Relaxed structures from a DFT study of Cu at the Σ5 (001) twist grain boundary in fcc Ir

They can include metastable forms and reference structures, such as a clean host or a free molecule. Learned potentials proposed many of the starting structures, and made any amorphous part.

A slab (1 Cu and 139 Ir atoms), relaxed in r2SCAN with the first 20 atoms held:
140
Lattice="6.0794 6.0794 0 -6.0794 6.0794 0 0 0 38.07" pbc="T T F"
Ir -0.622 1.843 17.868
Ir -3.026 3.053 17.868
Ir 3.053 3.053 17.868
Ir 0.588 4.247 17.868
Ir -1.816 5.457 17.868
Ir 4.263 5.458 17.868
Ir -0.622 7.922 17.868
Ir 0.588 10.327 17.868
Ir -4.258 6.689 18.172
Ir 1.821 6.69 18.172
Ir -1.219 3.65 19.899
Ir -1.219 9.73 19.899
Ir 0.013 1.208 20.204
Ir 2.418 2.418 20.204
Ir -4.856 4.882 20.204
Ir 1.223 4.883 20.204
Ir -2.451 6.092 20.204
Ir 3.628 6.093 20.204
Ir 0.013 7.287 20.204
Ir 2.418 8.497 20.204
Ir -0.609 1.826 6.495
Ir -3.041 3.043 6.495
Ir 3.039 3.043 6.495
Ir 0.607 4.257 6.495
Ir -1.825 5.473 6.495
Ir 4.254 5.473 6.495
Ir -4.257 6.69 6.493
Ir 1.823 6.689 6.493
Ir -0.609 7.906 6.495
Ir 0.607 10.336 6.495
Ir -0.001 0.004 8.31
Ir 1.217 2.434 8.311
Ir -1.217 3.65 8.308
Ir -3.651 4.866 8.311
Ir 2.429 4.866 8.311
Ir -0.001 6.083 8.31
Ir -2.433 7.296 8.31
Ir 3.646 7.295 8.31
Ir 1.217 8.513 8.311
Ir -1.217 9.729 8.308
Ir -0.609 1.826 10.249
Ir -3.041 3.041 10.249
Ir 3.038 3.042 10.249
Ir 0.606 4.258 10.249
Ir -1.825 5.474 10.25
Ir 4.254 5.474 10.25
Ir -0.609 7.905 10.25
Ir 0.606 10.338 10.249
Ir -4.257 6.69 10.255
Ir 1.823 6.69 10.255
Ir 1.207 2.433 12.18
Ir -1.218 3.65 12.172
Ir -3.643 4.867 12.18
Ir 2.437 4.867 12.179
Ir 0 6.075 12.18
Ir -2.435 7.305 12.18
Ir 3.644 7.305 12.18
Ir 1.207 8.512 12.179
Ir -1.218 9.729 12.172
Ir 0 12.154 12.18
Ir -0.612 1.816 14.096
Ir 3.026 3.045 14.095
Ir 0.617 4.255 14.096
Ir -1.824 5.484 14.096
Ir 4.255 5.484 14.096
Ir -4.258 6.69 14.1
Ir 1.822 6.69 14.101
Ir -0.612 7.896 14.096
Ir 3.026 9.125 14.095
Ir 0.617 10.334 14.096
Ir 1.214 2.424 16.035
Ir -1.219 3.65 15.995
Ir -3.652 4.876 16.035
Ir 2.428 4.876 16.035
Ir -6.071 6.083 16.036
Ir 0.009 6.083 16.036
Ir -2.446 7.297 16.036
Ir 3.634 7.297 16.036
Ir 1.214 8.503 16.036
Ir -1.219 9.73 15.995
Ir -1.826 1.839 22.036
Ir 0.594 3.042 22.037
Ir -3.032 4.259 22.037
Ir 3.047 4.258 22.036
Ir -0.612 5.462 22.036
Ir -1.825 7.917 22.037
Ir 0.595 9.122 22.036
Ir -0.613 11.542 22.037
Ir -4.259 6.69 22.074
Ir 1.821 6.69 22.074
Ir -0.014 1.216 23.974
Ir 2.426 2.444 23.975
Ir -1.219 3.65 23.972
Ir 1.215 4.855 23.974
Ir -2.423 6.085 23.974
Ir 3.653 6.086 23.976
Ir -0.012 7.294 23.976
Ir 2.427 8.525 23.974
Ir -1.219 9.73 23.969
Ir 1.216 10.936 23.975
Ir 0.6 3.026 25.895
Ir -3.037 4.275 25.895
Ir 3.037 4.264 25.891
Ir -0.595 5.468 25.896
Ir 5.474 5.474 25.891
Ir -4.259 6.69 25.897
Ir 1.821 6.69 25.897
Ir -1.832 7.906 25.891
Ir 4.237 7.912 25.896
Ir 0.605 9.117 25.891
Ir -0.001 1.218 27.82
Ir 2.434 2.434 27.819
Ir -1.219 3.651 27.823
Ir 1.214 4.867 27.819
Ir -2.436 6.083 27.819
Ir 3.645 6.078 27.82
Ir -0.003 7.303 27.82
Ir 2.428 8.513 27.819
Ir -1.219 9.73 27.823
Ir 1.208 10.946 27.819
Ir 0.609 3.04 29.747
Ir -3.046 4.26 29.747
Ir 3.049 4.252 29.76
Ir -0.609 5.478 29.75
Ir 5.461 5.46 29.761
Ir -4.258 6.69 29.756
Ir 1.821 6.69 29.754
Ir -1.819 7.92 29.761
Ir 4.251 7.902 29.75
Ir 0.593 9.129 29.76
Ir -0.013 1.206 31.56
Ir 2.408 2.431 31.567
Ir -1.219 3.651 31.561
Ir -4.845 4.87 31.567
Ir 1.226 4.856 31.56
Ir -2.424 6.095 31.56
Ir 3.641 6.102 31.567
Ir 0.001 7.278 31.567
Ir 2.416 8.524 31.56
Cu -1.218 9.729 31.621

A slab (1 Cu and 140 Ir atoms), relaxed in r2SCAN with the first 20 atoms held:
141
Lattice="6.0794 6.0794 0 -6.0794 6.0794 0 0 0 38.07" pbc="T T F"
Ir -0.622 1.843 17.868
Ir -3.026 3.053 17.868
Ir 3.053 3.053 17.868
Ir 0.588 4.247 17.868
Ir -1.816 5.457 17.868
Ir 4.263 5.458 17.868
Ir -0.622 7.922 17.868
Ir 0.588 10.327 17.868
Ir -4.258 6.689 18.172
Ir 1.821 6.69 18.172
Ir -1.219 3.65 19.899
Ir -1.219 9.73 19.899
Ir 0.013 1.208 20.204
Ir 2.418 2.418 20.204
Ir -4.856 4.882 20.204
Ir 1.223 4.883 20.204
Ir -2.451 6.092 20.204
Ir 3.628 6.093 20.204
Ir 0.013 7.287 20.204
Ir 2.418 8.497 20.204
Ir -0.614 1.827 6.495
Ir 3.033 3.044 6.495
Ir 0.601 4.257 6.495
Ir -1.831 5.474 6.495
Ir 4.249 5.474 6.495
Ir -4.262 6.69 6.493
Ir 1.817 6.69 6.493
Ir -0.614 7.907 6.495
Ir 3.033 9.123 6.495
Ir 0.601 10.337 6.495
Ir 1.211 2.434 8.31
Ir -1.222 3.651 8.308
Ir -3.656 4.867 8.31
Ir 2.423 4.867 8.31
Ir -0.006 6.084 8.31
Ir 6.073 6.084 8.31
Ir -2.438 7.296 8.31
Ir 3.641 7.296 8.31
Ir 1.211 8.514 8.31
Ir -1.222 9.73 8.308
Ir -0.614 1.826 10.249
Ir 3.034 3.042 10.249
Ir 0.602 4.259 10.249
Ir -1.83 5.475 10.249
Ir 4.25 5.475 10.249
Ir -0.614 7.906 10.249
Ir 3.034 9.121 10.249
Ir 0.602 10.338 10.249
Ir -4.262 6.69 10.255
Ir 1.818 6.69 10.255
Ir 1.204 2.433 12.179
Ir -1.221 3.65 12.172
Ir -3.646 4.867 12.179
Ir 2.433 4.867 12.179
Ir -0.004 6.075 12.179
Ir 6.076 6.075 12.179
Ir -2.439 7.305 12.179
Ir 3.641 7.305 12.179
Ir 1.204 8.513 12.179
Ir -1.221 9.73 12.172
Ir -0.615 1.817 14.096
Ir 3.024 3.046 14.095
Ir 0.614 4.255 14.095
Ir -1.827 5.484 14.096
Ir 4.253 5.484 14.096
Ir -4.26 6.69 14.1
Ir 1.819 6.69 14.1
Ir -0.615 7.896 14.096
Ir 3.024 9.125 14.095
Ir 0.614 10.335 14.095
Ir 1.213 2.424 16.035
Ir -1.22 3.65 15.995
Ir -3.653 4.877 16.035
Ir 2.427 4.877 16.035
Ir -6.072 6.083 16.036
Ir 0.007 6.083 16.035
Ir -2.447 7.297 16.036
Ir 3.632 7.297 16.036
Ir 1.213 8.504 16.035
Ir -1.22 9.73 15.995
Ir -1.826 1.839 22.036
Ir 0.595 3.042 22.037
Ir -3.034 4.258 22.037
Ir 3.046 4.258 22.037
Ir -0.613 5.462 22.036
Ir -1.825 7.918 22.035
Ir 0.594 9.122 22.036
Ir -0.613 11.542 22.036
Ir -4.258 6.69 22.077
Ir 1.82 6.69 22.076
Ir -0.014 1.216 23.978
Ir 2.427 2.445 23.976
Ir -1.219 3.651 23.971
Ir 1.215 4.856 23.975
Ir -2.424 6.085 23.976
Ir 3.654 6.085 23.976
Ir -0.014 7.295 23.978
Ir 2.426 8.524 23.975
Ir -1.22 9.73 23.971
Ir 1.214 10.935 23.975
Ir 0.604 3.035 25.891
Ir -3.042 4.266 25.891
Ir 3.037 4.266 25.892
Ir -0.603 5.473 25.892
Ir 5.474 5.473 25.892
Ir -4.26 6.691 25.899
Ir 1.82 6.689 25.9
Ir -1.835 7.908 25.892
Ir 4.245 7.906 25.891
Ir 0.602 9.114 25.892
Ir -0.004 1.219 27.82
Ir 2.429 2.437 27.825
Ir -1.217 3.656 27.808
Ir 1.214 4.866 27.825
Ir -2.441 6.084 27.814
Ir 3.644 6.08 27.826
Ir -0.004 7.298 27.82
Ir 2.435 8.513 27.814
Ir -1.222 9.73 27.819
Ir 1.209 10.939 27.814
Ir -3.043 4.257 29.748
Ir -1.826 1.825 29.758
Ir 0.602 3.045 29.765
Ir 3.037 4.256 29.767
Ir -0.612 5.474 29.759
Ir 5.467 5.474 29.765
Ir -4.259 6.691 29.76
Ir 1.82 6.692 29.767
Ir -1.826 7.905 29.766
Ir 0.601 9.124 29.759
Ir -0.003 1.218 31.576
Ir -1.23 3.653 31.576
Ir -4.856 4.865 31.574
Ir 1.189 4.875 31.594
Ir -2.439 6.073 31.575
Ir 3.654 6.107 31.594
Ir -0.003 7.298 31.577
Ir -3.663 8.49 31.594
Ir 2.43 8.524 31.574
Ir -1.196 9.721 31.596
Cu 3.037 4.259 33.21

A slab (1 Cu and 139 Ir atoms), relaxed in r2SCAN with the first 20 atoms held:
140
Lattice="6.0794 6.0794 0 -6.0794 6.0794 0 0 0 38.07" pbc="T T F"
Ir -0.622 1.843 17.868
Ir -3.026 3.053 17.868
Ir 3.053 3.053 17.868
Ir 0.588 4.247 17.868
Ir -1.816 5.457 17.868
Ir 4.263 5.458 17.868
Ir -0.622 7.922 17.868
Ir 0.588 10.327 17.868
Ir -4.258 6.689 18.172
Ir 1.821 6.69 18.172
Ir -1.219 3.65 19.899
Ir -1.219 9.73 19.899
Ir 0.013 1.208 20.204
Ir 2.418 2.418 20.204
Ir -4.856 4.882 20.204
Ir 1.223 4.883 20.204
Ir -2.451 6.092 20.204
Ir 3.628 6.093 20.204
Ir 0.013 7.287 20.204
Ir 2.418 8.497 20.204
Ir -0.61 1.827 6.495
Ir -3.042 3.043 6.495
Ir 3.037 3.043 6.495
Ir 0.605 4.257 6.495
Ir -1.827 5.473 6.495
Ir 4.253 5.473 6.495
Ir -4.258 6.69 6.493
Ir 1.821 6.69 6.493
Ir -0.61 7.906 6.495
Ir 0.605 10.336 6.495
Ir -0.003 0.004 8.31
Ir 1.215 2.434 8.311
Ir -1.219 3.65 8.308
Ir -3.652 4.866 8.311
Ir 2.427 4.866 8.311
Ir -0.002 6.084 8.31
Ir -2.435 7.296 8.31
Ir 3.645 7.296 8.31
Ir 1.215 8.513 8.311
Ir -1.219 9.73 8.308
Ir -0.611 1.826 10.25
Ir -3.042 3.042 10.249
Ir 3.037 3.042 10.249
Ir 0.605 4.259 10.249
Ir -1.827 5.474 10.25
Ir 4.253 5.474 10.25
Ir -0.611 7.905 10.25
Ir 0.605 10.338 10.249
Ir -4.258 6.69 10.255
Ir 1.821 6.69 10.255
Ir 1.206 2.433 12.18
Ir -1.219 3.65 12.172
Ir -3.644 4.867 12.18
Ir 2.436 4.867 12.179
Ir -0.001 6.075 12.179
Ir -2.436 7.305 12.18
Ir 3.643 7.305 12.179
Ir 1.206 8.513 12.179
Ir -1.219 9.73 12.172
Ir -0.001 12.154 12.18
Ir -0.613 1.817 14.096
Ir 3.026 3.045 14.095
Ir 0.616 4.255 14.096
Ir -1.825 5.484 14.096
Ir 4.255 5.484 14.096
Ir -4.259 6.69 14.101
Ir 1.821 6.69 14.1
Ir -0.613 7.896 14.096
Ir 3.026 9.125 14.096
Ir 0.616 10.334 14.095
Ir 1.214 2.424 16.036
Ir -1.219 3.65 15.995
Ir -3.652 4.876 16.036
Ir 2.427 4.876 16.035
Ir -6.071 6.083 16.036
Ir 0.008 6.083 16.036
Ir -2.446 7.297 16.036
Ir 3.633 7.297 16.036
Ir 1.214 8.503 16.035
Ir -1.219 9.73 15.995
Ir -1.825 1.838 22.035
Ir 0.596 3.043 22.036
Ir -3.034 4.257 22.036
Ir 3.047 4.257 22.035
Ir -0.613 5.463 22.035
Ir -1.825 7.918 22.036
Ir 0.595 9.123 22.035
Ir -0.614 11.542 22.036
Ir -4.259 6.69 22.076
Ir 1.821 6.69 22.077
Ir -0.015 1.214 23.977
Ir 2.425 2.445 23.976
Ir -1.219 3.65 23.967
Ir 1.208 4.86 23.979
Ir -2.423 6.086 23.977
Ir 3.651 6.079 23.98
Ir -0.01 7.301 23.98
Ir 2.433 8.52 23.979
Ir -1.219 9.73 23.966
Ir 1.216 10.935 23.976
Ir -1.83 1.829 25.895
Ir 0.604 3.035 25.889
Ir -3.042 4.265 25.889
Ir 3.039 4.261 25.894
Ir -0.608 5.471 25.895
Ir -4.259 6.69 25.912
Ir 1.821 6.69 25.895
Ir -1.834 7.907 25.89
Ir 0.602 9.118 25.894
Ir -0.604 11.552 25.89
Ir -0.01 1.222 27.815
Ir 2.432 2.441 27.814
Ir -1.219 3.65 27.814
Ir 1.212 4.867 27.818
Ir -2.428 6.079 27.815
Ir 3.643 6.08 27.818
Ir -0.002 7.3 27.818
Ir 2.43 8.513 27.818
Ir -1.219 9.73 27.814
Ir 1.209 10.939 27.814
Ir 0.61 3.052 29.745
Ir -3.049 4.249 29.745
Ir 5.458 5.481 29.746
Cu -4.259 6.69 29.656
Ir -1.816 7.899 29.746
Ir -1.814 1.822 29.769
Ir 3.032 4.245 29.768
Ir -0.624 5.479 29.769
Ir 1.821 6.69 29.758
Ir 0.609 9.135 29.768
Ir 0.058 1.201 31.539
Ir -4.849 4.927 31.536
Ir -2.496 6.1 31.539
Ir -3.669 8.453 31.536
Ir -1.219 3.65 31.571
Ir 1.204 4.861 31.577
Ir 3.647 6.075 31.577
Ir -0.006 7.305 31.577
Ir 2.437 8.52 31.577
Ir -1.219 9.73 31.572
